Relaxed point defects in AsSb3S4Br3Cl (P1)

Each is one defect in a periodic cell, named by the atoms that it adds and removes. Nearby atoms may have rearranged, and its site needn't be the most stable one. Unless it was free, the lattice is the bulk crystal's, which may come from another functional.

Br in place of one Sb atom (As4Br13Cl4S16Sb11, charge -5, atomic moments summing to 0.6 μB), loosely relaxed in r2SCAN+rVV10:
48
Lattice="-8.1009 -7.921 -0.0059 -8.4396 7.9275 -0.0062 0.1959 -7.8732 -9.6376" pbc="T T T"
S -9.348 -7.988 -9.293
S -9.401 -4.091 -9.245
S -9.394 -11.711 -9.07
S -0.905 -8.077 -8.931
As -7.246 -11.825 -8.46
As -15.32 -7.425 -8.521
As -7.293 -3.775 -8.486
As -7.28 -7.844 -8.418
Br -3.961 -9.932 -8.08
Br -12.198 -6.06 -8.08
Br -3.933 -6.05 -8.093
Br -12.319 -9.947 -7.963
Cl -8.036 -6.198 -6.786
Cl -8.145 -2.425 -6.631
Cl -8.183 -9.612 -6.53
Cl -0.287 -5.702 -6.496
Sb -11.059 -8.024 -6.289
Sb -2.836 -7.924 -6.264
Sb -11.205 -3.995 -6.327
Sb -2.857 -4.053 -6.199
S -5.204 -7.992 -5.493
S -5.274 -4.163 -5.496
S -13.447 -4.186 -5.292
S -5.21 0.055 -5.212
S -10.427 -5.935 -4.77
S -10.927 -2.031 -4.511
S -2.633 -5.997 -4.441
S -2.682 -2.067 -4.433
Sb -13.329 -2.1 -3.765
Sb -5.117 -2.104 -3.751
Sb -5.021 -6.041 -3.69
Sb -12.364 -6.078 -3.191
Br -7.872 -3.939 -3.221
Br -7.99 -0.08 -3.232
Br -8.037 3.757 -3.179
Br -7.645 -8.171 -3.014
Br -3.934 -4.126 -1.828
Br -12.289 -0.011 -1.807
Br -10.248 -6.17 -1.672
Br -12.285 -3.586 -1.624
Br -4.319 -0.6 -1.594
Sb -9.119 1.871 -1.438
Sb -9.169 -2.307 -1.338
Sb -0.863 -1.804 -1.147
S -6.896 1.78 -0.401
S -7.014 5.69 -0.37
S -6.91 -2.21 -0.341
S -6.905 -5.739 -0.241

Br in place of one As atom (As3Br13Cl4S16Sb12, charge +2), relaxed in r2SCAN+rVV10:
48
Lattice="-8.1009 -7.921 -0.0059 -8.4396 7.9275 -0.0062 0.1959 -7.8732 -9.6376" pbc="T T T"
S -9.238 -11.915 -9.192
S -9.313 -7.887 -9.154
S -9.452 -3.934 -9.248
Br -15.501 -7.65 -8.586
As -7.128 -11.475 -8.37
As -7.182 -7.444 -8.37
As -7.372 -3.528 -8.418
Br -12.194 -10.047 -8.073
Br -12.231 -6.049 -8.044
Br -4.059 -10.205 -7.922
Br -4.125 -5.953 -7.933
Cl -8.219 -2.105 -6.802
Cl -8.003 -10.201 -6.696
Cl -8.088 -6.064 -6.723
Cl -8.338 1.653 -6.663
Sb -11.238 -4.051 -6.284
Sb -2.987 -4.011 -6.305
Sb -11.143 -7.978 -6.249
Sb -11.301 -0.062 -6.16
S -5.394 -0.153 -5.421
S -5.21 -8.083 -5.332
S -13.568 -4.188 -5.331
S -5.321 -4.042 -5.336
S -2.502 -6.049 -4.478
S -10.86 -2.062 -4.473
S -2.595 -2.049 -4.458
S -10.759 -6.107 -4.444
Sb -13.108 -6.058 -3.713
Sb -4.936 -2.155 -3.712
Sb -4.82 -6.116 -3.587
Sb -13.173 -2.095 -3.585
Br -7.909 -8.083 -3.211
Br -7.822 -4.153 -3.066
Br -8.021 -0.141 -3.109
Br -8.012 3.838 -3.113
Br -12.075 -4.064 -1.745
Br -3.839 -4.132 -1.738
Br -12.206 -0.113 -1.718
Sb -0.976 -2.075 -1.59
Sb -9.195 -5.822 -1.436
Sb -9.143 -1.897 -1.271
Sb -9.239 1.971 -1.303
Br -3.851 -0.153 -1.147
S -6.843 -6.193 -0.445
S -6.935 1.946 -0.373
S -7.148 6.014 -0.407
S -6.857 -2.044 -0.326
S -1.949 -0.159 -0.002

Br in place of one As atom (As3Br13Cl4S16Sb12, charge -2), loosely relaxed in r2SCAN+rVV10:
48
Lattice="-8.1009 -7.921 -0.0059 -8.4396 7.9275 -0.0062 0.1959 -7.8732 -9.6376" pbc="T T T"
S -9.298 -11.79 -9.279
S -9.424 -7.959 -9.315
S -9.463 -4.138 -9.214
S -0.808 -7.904 -8.972
As -7.097 -11.663 -8.661
As -7.322 -7.807 -8.461
As -7.33 -3.926 -8.406
Br -3.91 -9.982 -8.073
Br -3.977 -6.088 -8.066
Br -12.199 -9.959 -8.027
Br -12.298 -6.098 -8.018
Br -7.401 0.089 -7.823
Cl -8.31 -9.756 -6.757
Cl -8.213 -6.267 -6.733
Cl -8.374 -2.717 -6.573
Cl -0.353 -5.276 -6.401
Sb -11.072 -8.103 -6.312
Sb -2.924 -8.004 -6.247
Sb -11.235 -4.115 -6.223
Sb -2.736 -4.123 -6.204
S -5.266 -8.049 -5.393
S -13.596 -4.157 -5.36
S -5.287 -4.076 -5.366
S -5.335 -0.174 -5.378
S -10.799 -6.041 -4.464
S -10.972 -2.081 -4.49
S -2.621 -6.026 -4.439
S -2.579 -2.076 -4.446
Sb -4.974 -6.01 -3.671
Sb -4.937 -2.154 -3.659
Sb -13.292 -2.133 -3.635
Sb -5.018 1.779 -3.611
Br -8.119 -3.973 -3.278
Br -8.089 -0.105 -3.341
Br -8.164 3.888 -3.137
Br -7.712 -8.046 -2.916
Br -12.12 -4.052 -1.758
Br -3.776 -4.081 -1.77
Br -12.307 -0.117 -1.754
Br -3.829 -0.093 -1.715
Sb -9.201 -2.025 -1.511
Sb -9.25 1.905 -1.409
Sb -8.952 -5.937 -1.21
Sb -9.218 5.873 -1.158
S -6.916 -1.961 -0.519
S -6.711 -5.521 -0.436
S -6.984 1.781 -0.433
S -6.982 5.564 -0.28

Br in place of one As atom (As3Br13Cl4S16Sb12, charge -4), loosely relaxed in r2SCAN+rVV10:
48
Lattice="-8.1009 -7.921 -0.0059 -8.4396 7.9275 -0.0062 0.1959 -7.8732 -9.6376" pbc="T T T"
S -9.438 -7.972 -9.366
S -9.339 -11.775 -9.279
S -9.466 -4.164 -9.244
S -0.814 -7.959 -9.058
As -7.298 -7.893 -8.601
As -7.212 -11.79 -8.434
As -7.345 -3.977 -8.401
Br -3.838 -10.012 -8.051
Br -12.29 -5.968 -8.052
Br -3.939 -6.031 -8.055
Br -12.23 -10.084 -8.049
Br -7.306 -0.011 -7.751
Cl -8.416 -9.702 -6.711
Cl -8.382 -6.255 -6.742
Cl -0.161 -5.216 -6.609
Cl -8.353 -2.778 -6.596
Sb -11.02 -8.028 -6.331
Sb -2.915 -7.991 -6.199
Sb -11.314 -4.104 -6.19
Sb -3.019 -4.014 -6.181
S -5.48 -0.127 -5.653
S -5.236 -8.041 -5.364
S -5.349 -4.171 -5.39
S -13.624 -4.008 -5.393
S -10.888 -6.198 -4.467
S -10.931 -2.045 -4.459
S -2.562 -6.007 -4.445
S -2.718 -1.893 -4.449
Sb -4.907 -5.935 -3.66
Sb -13.264 -2.222 -3.652
Sb -5.03 -1.604 -3.578
Sb -5.073 1.31 -3.554
Br -8.146 -0.074 -3.485
Br -8.064 -4.005 -3.261
Br -8.19 3.864 -3.216
Br -7.65 -8.006 -2.886
Br -12.048 -4.081 -1.809
Br -3.75 -4.017 -1.81
Br -12.227 -0.078 -1.686
Sb -9.19 -2.077 -1.492
Sb -9.272 1.898 -1.466
Br -3.322 -0.11 -1.269
Sb -8.93 -6.004 -1.176
Sb -9.215 5.859 -1.169
S -6.923 -1.879 -0.504
S -6.982 1.714 -0.52
S -6.716 -5.497 -0.293
S -6.962 5.475 -0.296

Br in place of one As atom (As3Br13Cl4S16Sb12, charge +1, atomic moments summing to 0.7 μB), loosely relaxed in r2SCAN+rVV10:
48
Lattice="-8.1009 -7.921 -0.0059 -8.4396 7.9275 -0.0062 0.1959 -7.8732 -9.6376" pbc="T T T"
S -1.523 -7.972 -9.57
S -9.33 -11.866 -9.26
S -9.32 -7.926 -9.188
S -9.432 -3.991 -9.232
Br -15.354 -7.469 -8.671
As -7.193 -7.529 -8.404
As -7.328 -3.585 -8.427
As -7.252 -11.542 -8.344
Br -12.2 -10.038 -8.032
Br -12.179 -6.038 -8.043
Br -4.031 -10.204 -7.893
Br -4.091 -5.949 -7.898
Cl -8.196 -2.049 -6.896
Cl -8.076 -10.104 -6.733
Cl -8.093 -6.187 -6.714
Cl -0.354 -5.677 -6.531
Sb -11.143 -8.07 -6.277
Sb -11.219 -4.082 -6.259
Sb -2.838 -4.135 -6.218
Sb -11.301 -0.071 -6.138
S -5.396 -0.166 -5.431
S -5.221 -8.081 -5.33
S -13.557 -4.232 -5.333
S -5.298 -4.042 -5.318
S -10.878 -2.061 -4.453
S -10.76 -6.144 -4.447
S -2.599 -6.056 -4.403
S -2.569 -2.031 -4.42
Sb -13.106 -6.11 -3.725
Sb -4.91 -2.172 -3.693
Sb -4.95 -6.081 -3.593
Sb -13.188 -2.096 -3.561
Br -7.923 -4.093 -3.17
Br -8.025 -0.107 -3.173
Br -8.094 3.785 -3.194
Br -7.843 -8.077 -3.139
Br -3.862 -4.138 -1.733
Br -12.088 -4.049 -1.741
Br -12.283 -0.135 -1.713
Sb -9.186 -5.834 -1.47
Sb -9.312 5.801 -1.511
Sb -9.141 -1.932 -1.317
Sb -9.226 1.936 -1.331
Br -3.672 -0.168 -1.069
S -6.813 -5.945 -0.484
S -7.028 5.736 -0.493
S -6.927 1.896 -0.384
S -6.872 -2.113 -0.346

Br in place of one As atom (As3Br13Cl4S16Sb12, charge -3, atomic moments summing to 0.7 μB), loosely relaxed in r2SCAN+rVV10:
48
Lattice="-8.1009 -7.921 -0.0059 -8.4396 7.9275 -0.0062 0.1959 -7.8732 -9.6376" pbc="T T T"
S -9.428 -7.98 -9.359
S -9.364 -11.811 -9.275
S -9.498 -4.132 -9.253
S -0.936 -7.958 -9.082
As -7.294 -7.91 -8.613
As -7.244 -11.832 -8.433
As -7.385 -3.942 -8.419
Br -3.927 -9.992 -8.075
Br -4.018 -6.068 -8.079
Br -12.153 -9.944 -8.002
Br -12.195 -6.111 -8.008
Br -7.125 0.003 -7.585
Cl -8.361 -9.76 -6.706
Cl -8.387 -6.22 -6.701
Cl -0.228 -5.263 -6.572
Cl -8.452 -2.733 -6.562
Sb -10.959 -7.994 -6.29
Sb -2.929 -7.978 -6.314
Sb -11.139 -4.084 -6.23
Sb -2.849 -3.987 -6.218
S -5.257 -8.042 -5.417
S -13.552 -4.154 -5.405
S -5.284 -4.026 -5.384
S -5.263 -0.138 -5.339
S -2.592 -6.003 -4.494
S -10.953 -2.062 -4.509
S -10.781 -5.999 -4.44
S -2.585 -2.077 -4.423
Sb -4.929 -6.014 -3.689
Sb -13.284 -2.16 -3.689
Sb -4.944 -2.079 -3.618
Sb -5.038 1.802 -3.631
Br -8.115 -0.08 -3.393
Br -7.976 -3.942 -3.232
Br -8.106 3.783 -3.202
Br -7.689 -8.013 -2.916
Br -3.824 -4.1 -1.755
Br -12.136 -4.017 -1.762
Br -12.309 -0.095 -1.788
Br -3.854 -0.094 -1.74
Sb -9.163 -2.078 -1.51
Sb -9.243 1.904 -1.486
Sb -8.996 -6.08 -1.115
Sb -9.289 5.952 -1.108
S -6.927 -1.902 -0.471
S -6.993 1.754 -0.481
S -6.772 -5.57 -0.264
S -7.022 5.541 -0.267

Br in place of one S atom (As4Br13Cl4S15Sb12, charge +1), relaxed in r2SCAN+rVV10:
48
Lattice="-8.1009 -7.921 -0.0059 -8.4396 7.9275 -0.0062 0.1959 -7.8732 -9.6376" pbc="T T T"
S -9.247 -11.884 -9.214
S -9.369 -7.969 -9.188
S -1.069 -7.87 -9.2
S -9.36 -3.968 -9.18
As -7.027 -11.755 -8.72
As -15.508 -7.467 -8.418
As -7.245 -3.461 -8.401
Br -12.364 -6.056 -8.062
Br -12.259 -10.098 -8.036
Br -3.949 -10.047 -8.046
As -7.417 -8.01 -8.01
Br -4.027 -6.07 -7.984
Cl -8.17 -2.137 -6.757
Cl -8.101 -9.745 -6.669
Cl -8.259 1.767 -6.727
Cl -8.145 -6.333 -6.644
Sb -11.308 -4.04 -6.282
Sb -11.219 -8.014 -6.216
Sb -2.887 -8.007 -6.209
Sb -3.003 -4.054 -6.241
S -13.62 -4.092 -5.365
S -5.212 -8.078 -5.331
S -5.312 -4.125 -5.328
S -5.45 -0.175 -5.34
S -10.85 -6.064 -4.49
S -2.519 -6.058 -4.457
S -10.896 -2.098 -4.486
S -2.65 -2.045 -4.458
Sb -4.837 -6.086 -3.585
Sb -13.212 -2.124 -3.614
Sb -4.969 -2.116 -3.593
Sb -5.067 1.833 -3.626
Br -8.033 -4.123 -3.207
Br -8.07 -0.137 -3.165
Br -8.201 3.867 -3.174
Br -7.877 -7.989 -3.072
Br -12.04 -4.098 -1.761
Br -3.754 -4.117 -1.722
Br -12.175 -0.119 -1.719
Br -3.938 -0.114 -1.725
Sb -9.224 -5.865 -1.416
Sb -9.191 -1.927 -1.369
Sb -0.91 -1.912 -1.301
Sb -9.245 2.074 -1.344
S -6.858 -2.139 -0.479
Br -6.801 1.909 -0.488
S -6.842 -5.861 -0.433
S -7.029 5.937 -0.397

Br in place of one S atom (As4Br13Cl4S15Sb12, charge -1), loosely relaxed in r2SCAN+rVV10:
48
Lattice="-8.1009 -7.921 -0.0059 -8.4396 7.9275 -0.0062 0.1959 -7.8732 -9.6376" pbc="T T T"
S -9.303 -7.882 -9.212
S -1.067 -7.921 -9.161
S -9.429 -4.005 -9.214
S -9.281 -11.935 -9.138
As -7.152 -7.526 -8.456
As -7.297 -3.605 -8.457
As -7.16 -11.541 -8.4
As -15.503 -7.555 -8.387
Br -12.25 -6.077 -8.067
Br -4.019 -6.085 -8.075
Br -3.942 -10.088 -8.027
Br -12.194 -9.987 -8.024
Cl -7.992 -6.153 -6.78
Cl -8.129 -10.044 -6.735
Cl -8.229 -2.225 -6.745
Cl -8.309 1.763 -6.645
Sb -11.133 -8.105 -6.3
Sb -11.233 -3.98 -6.301
Sb -2.91 -7.981 -6.187
Sb -2.983 -4.098 -6.158
S -13.586 -4.175 -5.373
S -5.399 -0.099 -5.357
S -5.237 -8.066 -5.348
S -5.321 -4.138 -5.337
Br -10.514 -6.043 -4.473
S -10.894 -2.091 -4.488
S -2.637 -2.08 -4.469
S -2.563 -6.055 -4.431
Sb -5.615 1.822 -3.73
Sb -4.961 -6.105 -3.643
Sb -13.187 -2.209 -3.514
Sb -4.941 -2.07 -3.501
Br -7.829 -8.052 -3.081
Br -7.935 -4.057 -3.069
Br -8.043 -0.215 -3.113
Br -8.161 3.958 -3.139
Br -3.825 -4.096 -1.755
Br -12.174 -0.127 -1.762
Br -12.097 -3.948 -1.705
Br -3.905 -0.274 -1.688
Sb -0.912 -2.024 -1.372
Sb -9.189 -2.028 -1.333
Sb -9.246 1.949 -1.309
Sb -9.117 -5.971 -1.217
S -6.898 -2.1 -0.36
S -6.913 1.939 -0.442
S -7.063 5.88 -0.376
S -6.8 -5.995 -0.313

Cl in place of one Sb atom (As4Br12Cl5S16Sb11, charge +2), loosely relaxed in r2SCAN+rVV10:
48
Lattice="-8.1009 -7.921 -0.0059 -8.4396 7.9275 -0.0062 0.1959 -7.8732 -9.6376" pbc="T T T"
S -1.072 -8.052 -9.196
S -9.336 -7.919 -9.214
S -9.479 -3.981 -9.23
S -9.193 -11.616 -8.96
Br -12.699 -6.148 -8.694
As -7.351 -3.619 -8.454
As -7.252 -7.43 -8.408
As -6.915 -11.281 -8.329
As -7.49 0.173 -8.249
Br -12.264 -10.146 -8.029
Br -3.984 -10.027 -8.03
Br -4.015 -6.036 -8.048
Cl -7.93 -10.013 -6.713
Cl -8.127 -6.131 -6.717
Cl -8.289 -2.322 -6.71
Cl -8.422 1.649 -6.707
Sb -2.902 -7.988 -6.257
Sb -3.102 -4.086 -6.265
Sb -11.297 -4.028 -6.198
Sb -11.225 -8.052 -6.092
S -5.25 -8.058 -5.383
S -13.644 -4.238 -5.429
S -5.468 -0.118 -5.358
S -5.391 -4.123 -5.304
S -2.566 -6.053 -4.486
S -10.949 -2.18 -4.544
S -2.62 -2.012 -4.505
S -10.767 -6.067 -4.441
Sb -4.902 -6.146 -3.646
Sb -13.314 -2.153 -3.641
Sb -5.002 1.845 -3.575
Sb -4.984 -2.138 -3.545
Br -8.084 -0.165 -3.252
Br -7.972 -3.844 -3.162
Br -8.133 3.745 -3.219
Br -7.778 -8.047 -3.103
Br -12.095 -0.335 -1.917
Br -12.142 -4.048 -1.843
Br -3.792 -3.969 -1.84
Br -3.892 -0.095 -1.775
Sb -8.927 -1.933 -1.486
Sb -0.822 -1.819 -1.404
Sb -9.257 2.087 -1.319
Cl -9.394 -5.38 -0.449
S -6.706 -1.957 -0.392
S -6.952 1.947 -0.439
S -7.015 5.838 -0.387
S -6.435 -6.124 -0.004

Cl in place of one Sb atom (As4Br12Cl5S16Sb11, charge +4), loosely relaxed in r2SCAN+rVV10:
48
Lattice="-8.1009 -7.921 -0.0059 -8.4396 7.9275 -0.0062 0.1959 -7.8732 -9.6376" pbc="T T T"
S -9.432 -11.856 -9.196
S -1.174 -7.935 -9.158
S -9.305 -4.026 -9.175
S -9.269 -7.969 -9.131
As -7.063 -8.024 -8.702
As -15.555 -7.605 -8.513
As -7.258 -3.443 -8.429
As -7.372 -11.758 -8.248
Br -4.094 -5.999 -8.075
Br -11.932 -6.059 -7.999
Br -4.265 -10.237 -7.799
Br -12.531 -9.79 -7.798
Cl -8.095 -2.211 -6.717
Cl -8.434 2.003 -6.712
Cl -8.106 -10.293 -6.631
Sb -10.783 -4.255 -6.288
Sb -10.706 -7.912 -6.147
Sb -2.961 -7.853 -6.125
Sb -3 -4.158 -6.09
S -13.347 -3.56 -6.089
S -5.123 -0.645 -6.061
Cl -8.704 -5.958 -6.047
S -5.311 -7.974 -5.35
S -5.362 -4.149 -5.302
S -10.795 -1.854 -4.54
S -11.247 -6.041 -4.404
S -2.574 -6.02 -4.372
S -2.519 -2.223 -4.411
Cl -13.259 -6.095 -4.237
Sb -5.009 -6.064 -3.596
Sb -13.079 -2.057 -3.624
Sb -4.838 -2.152 -3.54
Br -8.025 -8.04 -3.142
Br -8.007 -0.157 -3.11
Br -8.064 -4.023 -3.02
Br -7.99 3.832 -2.967
Br -12.005 -3.815 -1.808
Br -12.255 -0.11 -1.79
Br -3.971 -4.068 -1.739
Br -3.752 -0.363 -1.695
Sb -9.256 -1.996 -1.394
Sb -0.978 -1.903 -1.376
Sb -9.009 1.951 -1.266
Sb -9.282 -5.93 -1.246
S -6.688 1.569 -0.462
S -6.917 -6.027 -0.416
S -6.922 -2.062 -0.353
S -7.082 6.116 -0.354

Cl in place of one Sb atom (As4Br12Cl5S16Sb11, charge -2), loosely relaxed in r2SCAN+rVV10:
48
Lattice="-8.1009 -7.921 -0.0059 -8.4396 7.9275 -0.0062 0.1959 -7.8732 -9.6376" pbc="T T T"
S -9.34 -7.899 -9.177
S -9.412 -4.007 -9.188
S -9.252 -11.631 -9.093
S -1.162 -8.194 -9.059
As -7.575 0.343 -8.473
As -7.199 -11.35 -8.362
As -7.244 -7.535 -8.397
As -7.313 -3.618 -8.389
Br -12.436 -6.059 -8.093
Br -12.269 -10.06 -8.032
Br -3.971 -10.021 -8.019
Br -3.964 -6.064 -8.044
Cl -8.447 1.758 -6.766
Cl -7.871 -9.997 -6.553
Cl -8.116 -6.13 -6.635
Cl -8.146 -2.309 -6.649
Sb -11.207 -7.969 -6.222
Sb -2.858 -7.983 -6.211
Sb -11.272 -4.042 -6.237
Sb -2.953 -3.989 -6.234
S -5.196 -8.075 -5.363
S -13.593 -4.127 -5.353
S -5.287 -4.097 -5.366
S -5.438 -0.113 -5.355
S -10.809 -6.046 -4.455
S -10.902 -2.106 -4.492
S -2.651 -2.034 -4.482
S -2.575 -6.024 -4.441
Sb -4.928 -6.103 -3.628
Sb -13.267 -2.132 -3.611
Sb -5.038 -2.14 -3.605
Sb -5.045 1.824 -3.547
Br -7.66 -8.458 -3.317
Br -7.809 -3.632 -3.331
Br -8.052 0.009 -3.187
Br -8.084 3.745 -3.164
Br -12.074 -4.088 -1.746
Br -3.92 -4.075 -1.73
Br -12.252 -0.104 -1.736
Br -3.915 -0.099 -1.749
Cl -8.901 -6.089 -1.534
Sb -9.129 -2.123 -1.333
Sb -9.23 1.928 -1.349
Sb -9.31 5.981 -1.296
S -7.147 -6.086 -0.573
S -6.941 1.886 -0.377
S -7.016 5.823 -0.359
S -6.839 -1.932 -0.344

Cl in place of one Sb atom (As4Br12Cl5S16Sb11, charge -4), loosely relaxed in r2SCAN+rVV10:
48
Lattice="-8.1009 -7.921 -0.0059 -8.4396 7.9275 -0.0062 0.1959 -7.8732 -9.6376" pbc="T T T"
S -9.312 -7.963 -9.295
S -9.373 -4.01 -9.257
S -9.337 -11.77 -9.098
S -1.088 -8.024 -9.042
As -7.185 -11.779 -8.533
As -7.29 -3.602 -8.483
As -7.259 -7.718 -8.405
As -15.545 -7.41 -8.405
Br -3.971 -6.047 -8.097
Br -12.288 -10.008 -8
Br -4.011 -10.048 -8.034
Br -12.221 -6.061 -8.039
Cl -8.004 -6.171 -6.799
Cl -8.121 -2.327 -6.665
Cl -8.176 -9.648 -6.566
Cl -8.379 1.749 -6.622
Sb -11.072 -8.013 -6.265
Sb -2.916 -7.965 -6.254
Sb -11.223 -4.021 -6.283
Sb -2.936 -3.994 -6.235
S -5.249 -7.998 -5.467
S -5.284 -4.138 -5.474
S -13.444 -4.232 -5.231
S -5.231 0.007 -5.203
S -10.415 -6.019 -4.731
S -2.574 -6.027 -4.485
S -10.964 -2.028 -4.484
S -2.684 -2.087 -4.444
Sb -13.368 -2.134 -3.745
Sb -5.106 -2.096 -3.723
Sb -4.938 -6.063 -3.647
Br -7.917 -3.971 -3.266
Br -7.979 -0.106 -3.177
Br -8.035 3.812 -3.184
Br -7.722 -8.072 -3.06
Sb -12.315 -6.086 -3.098
Br -3.872 -4.166 -1.809
Br -12.283 -0.007 -1.8
Cl -10.34 -6.043 -1.693
Br -12.348 -3.583 -1.595
Br -4.185 -0.601 -1.558
Sb -9.142 -2.344 -1.378
Sb -9.119 1.886 -1.396
Sb -0.878 -1.756 -1.242
S -6.863 -2.27 -0.411
S -6.88 1.833 -0.396
S -7.033 5.918 -0.361
S -6.9 -5.811 -0.228

Cl in place of one Sb atom (As4Br12Cl5S16Sb11, charge -6), loosely relaxed in r2SCAN+rVV10:
48
Lattice="-8.1009 -7.921 -0.0059 -8.4396 7.9275 -0.0062 0.1959 -7.8732 -9.6376" pbc="T T T"
S -9.36 -8.009 -9.273
S -9.397 -4.063 -9.255
S -9.342 -11.816 -9.105
S -0.933 -7.957 -9.015
As -7.156 -11.907 -8.559
As -15.315 -7.422 -8.556
As -7.279 -3.73 -8.576
As -7.272 -7.879 -8.464
Br -3.906 -9.99 -8.071
Br -3.911 -6.072 -8.08
Br -12.293 -9.928 -7.992
Br -12.148 -6.045 -8.036
Cl -8.049 -6.156 -6.776
Cl -8.232 -9.714 -6.505
Cl -8.308 -2.223 -6.535
Cl -0.414 -5.645 -6.414
Sb -11.034 -8.055 -6.28
Sb -11.142 -3.981 -6.276
Sb -2.777 -4.074 -6.197
Sb -11.194 -0.005 -6.242
S -5.175 -8.001 -5.518
S -5.284 -4.163 -5.517
S -13.418 -4.193 -5.279
S -5.199 0.024 -5.221
S -10.421 -5.984 -4.731
S -10.936 -2.017 -4.459
S -2.673 -6.005 -4.429
S -2.668 -2.093 -4.424
Sb -13.341 -2.103 -3.786
Sb -5.107 -2.128 -3.795
Sb -5.082 -6.036 -3.734
Br -7.914 -3.973 -3.194
Br -7.99 -0.113 -3.21
Sb -12.337 -6.084 -3.14
Br -8.017 3.744 -3.114
Br -7.721 -8.106 -3.047
Br -3.927 -4.132 -1.835
Br -12.306 -0.025 -1.803
Cl -10.366 -6.094 -1.689
Br -12.332 -3.587 -1.599
Br -4.234 -0.607 -1.599
Sb -9.138 1.858 -1.419
Sb -9.184 -2.356 -1.328
Sb -0.904 -1.738 -1.163
S -6.905 -2.177 -0.354
S -6.903 1.736 -0.38
S -7.032 5.791 -0.359
S -6.801 -5.777 -0.328

Cl in place of one Sb atom (As4Br12Cl5S16Sb11, charge +1, atomic moments summing to 0.7 μB), loosely relaxed in r2SCAN+rVV10:
48
Lattice="-8.1009 -7.921 -0.0059 -8.4396 7.9275 -0.0062 0.1959 -7.8732 -9.6376" pbc="T T T"
S -6.229 -14.025 -9.626
S -9.336 -7.909 -9.251
S -9.473 -3.965 -9.242
S -1.072 -8.078 -9.143
S -9.165 -11.652 -9.004
Br -12.691 -6.15 -8.665
As -7.347 -3.629 -8.461
As -6.898 -11.282 -8.369
As -7.265 -7.44 -8.434
As -7.485 0.156 -8.226
Br -3.995 -6.037 -8.053
Br -12.221 -10.139 -8.034
Br -3.999 -10.037 -8.036
Cl -7.946 -10.027 -6.746
Cl -8.133 -6.14 -6.719
Cl -8.282 -2.346 -6.691
Cl -8.414 1.643 -6.682
Sb -2.919 -7.987 -6.259
Sb -3.048 -4.073 -6.262
Sb -11.295 -4.044 -6.165
Sb -11.204 -8.031 -6.087
S -5.259 -8.058 -5.385
S -13.64 -4.226 -5.409
S -5.449 -0.12 -5.368
S -5.346 -4.116 -5.332
S -2.576 -6.079 -4.482
S -10.956 -2.181 -4.522
S -2.614 -1.994 -4.496
S -10.802 -6.049 -4.404
Sb -4.918 -6.143 -3.66
Sb -13.327 -2.167 -3.625
Sb -4.989 -2.132 -3.567
Sb -5.051 1.838 -3.554
Br -8.069 -0.143 -3.257
Br -7.915 -3.857 -3.182
Br -8.131 3.772 -3.227
Br -7.782 -7.972 -3.051
Br -12.137 -0.315 -1.894
Br -12.197 -4.035 -1.809
Br -3.801 -3.974 -1.837
Br -3.909 -0.108 -1.756
Sb -8.955 -1.951 -1.53
Sb -0.826 -1.803 -1.391
Sb -9.278 2.089 -1.337
Cl -9.352 -5.403 -0.522
S -6.729 -1.946 -0.419
S -6.967 1.957 -0.442
S -7.012 5.845 -0.373

Cl in place of one Sb atom (As4Br12Cl5S16Sb11, charge +3, atomic moments summing to 0.7 μB), loosely relaxed in r2SCAN+rVV10:
48
Lattice="-8.1009 -7.921 -0.0059 -8.4396 7.9275 -0.0062 0.1959 -7.8732 -9.6376" pbc="T T T"
S -9.431 -11.85 -9.24
S -9.31 -7.973 -9.194
S -1.174 -7.938 -9.186
S -9.349 -3.997 -9.21
As -7.105 -7.979 -8.707
As -15.552 -7.634 -8.545
As -7.3 -3.454 -8.455
As -7.372 -11.738 -8.298
Br -11.962 -6.064 -8.022
Br -4.014 -6.031 -7.967
Br -4.311 -10.247 -7.756
Br -12.555 -9.805 -7.78
Cl -8.106 -10.261 -6.67
Cl -8.104 -2.234 -6.705
Cl -8.469 2.049 -6.733
Sb -10.829 -4.223 -6.262
Sb -10.734 -7.9 -6.176
Sb -2.904 -4.141 -6.076
S -5.141 -0.628 -6.052
Sb -11.278 0.038 -6.086
Cl -8.723 -5.956 -6.048
S -13.379 -3.601 -6.047
S -5.206 -7.988 -5.319
S -5.281 -4.149 -5.281
S -10.781 -1.989 -4.476
S -11.245 -6.048 -4.417
S -2.51 -2.146 -4.392
S -2.546 -6.013 -4.339
Cl -13.265 -6.122 -4.22
Sb -4.986 -6.074 -3.56
Sb -13.079 -2.091 -3.596
Sb -4.834 -2.133 -3.551
Br -7.992 -8.03 -3.155
Br -8.022 -0.123 -3.179
Br -8.018 -4.04 -3.039
Br -7.976 3.856 -2.997
Br -3.963 -4.027 -1.715
Br -12.056 -3.875 -1.746
Br -12.233 -0.143 -1.747
Br -3.767 -0.34 -1.637
Sb -9.252 -1.998 -1.449
Sb -1.007 -1.91 -1.409
Sb -9.263 -5.938 -1.288
Sb -9.046 1.942 -1.334
S -6.907 -6.045 -0.421
S -6.939 -2.039 -0.371
S -6.768 1.632 -0.436
S -7.101 6.12 -0.36
